Relaxed structures: In0.5625Ga0.4375As/In0.75Al0.125Ga0.125As0.875P0.125 on In0.625Al0.375As(001)

Each layer is strained to the substrate's lattice, and an alloy is one quasirandom cell.

Bulk In0.75Al0.125Ga0.125As0.875P0.125, strained in its (001) plane (2 Al, 14 As, 2 Ga, 12 In and 2 P atoms), relaxed in r2SCAN+rVV10:
32
Lattice="8.3835 0 0 0 8.3835 0 0 0 11.9492" pbc="T T T"
In 8.379 0.041 0.697
In 4.194 0.057 0.702
In 4.241 4.148 0.738
Ga 8.34 4.156 0.73
As 1.992 4.17 2.131
P 6.401 4.168 2.136
As 2.08 0.017 2.254
As 6.302 0.016 2.259
In 6.372 2.174 3.728
In 2.054 6.245 3.74
In 6.333 6.205 3.7
In 2.014 2.137 3.767
As 4.202 2.112 5.182
As 4.204 6.272 5.241
P 8.374 2.205 5.311
As 8.372 6.18 5.367
In 8.378 0.073 6.732
Al 8.382 4.111 6.734
In 4.197 0.036 6.766
In 4.189 4.158 6.773
As 1.984 4.08 8.202
As 6.393 4.088 8.199
As 2.075 0.1 8.323
As 6.308 0.102 8.321
Al 2.064 2.137 9.711
Ga 6.323 2.137 9.705
In 2.05 6.239 9.707
In 6.328 6.249 9.698
As 4.197 2.126 11.013
As 8.379 2.202 11.129
As 4.195 6.276 11.189
As 8.373 6.183 11.303

A superlattice of the two layers (2 Al, 44 As, 14 Ga, 32 In and 4 P atoms), relaxed in r2SCAN:
96
Lattice="8.3835 0 0 0 8.3835 0 0 0 35.5074" pbc="T T T"
In 8.35 0.012 0.805
Ga 4.217 4.214 0.805
In 8.367 4.173 0.763
In 4.227 8.357 0.795
As 2.184 4.27 2.193
As 6.209 4.19 2.271
As 2.098 8.292 2.327
As 6.285 0.008 2.425
In 2.115 2.138 3.727
Ga 6.265 2.153 3.709
Ga 2.106 6.231 3.669
Ga 6.278 6.236 3.685
As 0 6.183 5.027
As 4.192 6.193 5.039
As 8.269 2.195 5.142
As 4.305 2.187 5.175
Ga 4.225 4.232 6.534
Ga 8.346 4.226 6.531
In 4.227 8.339 6.556
In 8.337 8.344 6.559
As 2.098 4.197 7.834
As 2.102 0.006 8.045
As 6.282 4.3 7.954
As 6.269 8.278 8.166
In 2.122 2.167 9.505
In 6.264 2.157 9.514
In 2.119 6.228 9.499
Ga 6.267 6.228 9.504
As 8.277 6.255 10.899
As 0.004 2.109 11.023
As 4.299 6.177 11
As 4.19 2.204 11.124
Ga 4.231 4.23 12.52
In 8.343 4.226 12.528
In 4.225 8.344 12.525
In 8.343 8.332 12.489
As 2.194 4.307 13.911
As 6.187 4.196 14.033
As 2.074 8.264 14.026
As 6.304 0.002 14.13
In 2.094 2.135 15.394
Ga 6.276 2.131 15.432
Ga 2.102 6.24 15.421
Ga 6.272 6.26 15.426
As 4.28 2.095 16.841
As 8.372 6.166 16.777
As 4.191 6.29 16.774
As 8.284 2.22 16.861
In 8.362 8.36 18.246
Ga 8.312 4.222 18.314
In 4.249 4.212 18.361
In 4.208 8.368 18.369
As 1.975 4.204 19.712
P 6.404 4.222 19.757
As 2.047 8.381 19.842
As 6.335 8.365 19.881
In 2.006 2.144 21.329
In 6.379 2.179 21.301
In 2.043 6.249 21.357
In 6.344 6.213 21.361
As 4.199 2.117 22.753
P 8.378 2.212 22.896
As 4.192 6.278 22.859
As 0.002 6.183 23.003
In 0 0.088 24.336
Al 0.003 4.104 24.337
In 4.195 0.051 24.364
In 4.187 4.151 24.372
As 1.983 4.077 25.804
As 6.398 4.087 25.797
As 2.077 0.102 25.927
As 6.31 0.105 25.919
Al 2.062 2.138 27.308
Ga 6.333 2.138 27.302
In 2.046 6.238 27.31
In 6.338 6.25 27.301
As 4.198 2.139 28.585
As 0.002 2.192 28.736
As 4.197 6.264 28.781
As 8.377 6.188 28.929
In 4.192 0.07 30.2
In 0.004 0.05 30.289
In 4.238 4.136 30.283
Ga 8.344 4.141 30.29
As 2.001 4.145 31.695
P 6.395 4.136 31.682
As 2.133 0.036 31.807
As 6.256 0.041 31.793
In 6.292 6.206 33.181
In 6.328 2.166 33.318
In 2.111 6.247 33.261
In 2.066 2.129 33.366
P 8.374 2.085 34.829
As 4.233 6.167 34.816
As 8.361 6.295 34.755
As 4.21 2.212 34.891
